Relaxed crystal structures

LiCrP2O7 (P21), relaxed in r2SCAN+U:
{"group": "P2_1", "cell": {"a": 4.791, "b": 8.01, "c": 6.94, "beta": 108.9}, "sites": [["Li", "2a", 0.1782, 0, 0.1754], ["Cr", "2a", 0.2161, 0.3645, 0.2287], ["P", "2a", 0.2082, 0.0812, 0.5852], ["P", "2a", 0.4021, 0.6847, 0.0219], ["O", "2a", 0.0629, 0.5431, 0.3573], ["O", "2a", 0.1313, 0.1712, 0.3819], ["O", "2a", 0.1854, 0.8291, 0.9776], ["O", "2a", 0.2492, 0.5165, 0.0111], ["O", "2a", 0.3944, 0.9273, 0.5864], ["O", "2a", 0.3952, 0.183, 0.1067], ["O", "2a", 0.4022, 0.2159, 0.7463]]}

LiCrPO4 (P21/m), relaxed in r2SCAN+U:
{"group": "P2_1/m", "cell": {"a": 4.814, "b": 6.107, "c": 5.319, "beta": 110.18}, "sites": [["Li", "2e", 0.2995, 0.25, 0.639], ["Cr", "2a", 0, 0, 0], ["P", "2e", 0.6318, 0.25, 0.3274], ["O", "2e", 0.2836, 0.25, 0.1944], ["O", "2e", 0.6977, 0.25, 0.6296], ["O", "4f", 0.2435, 0.544, 0.7603]]}
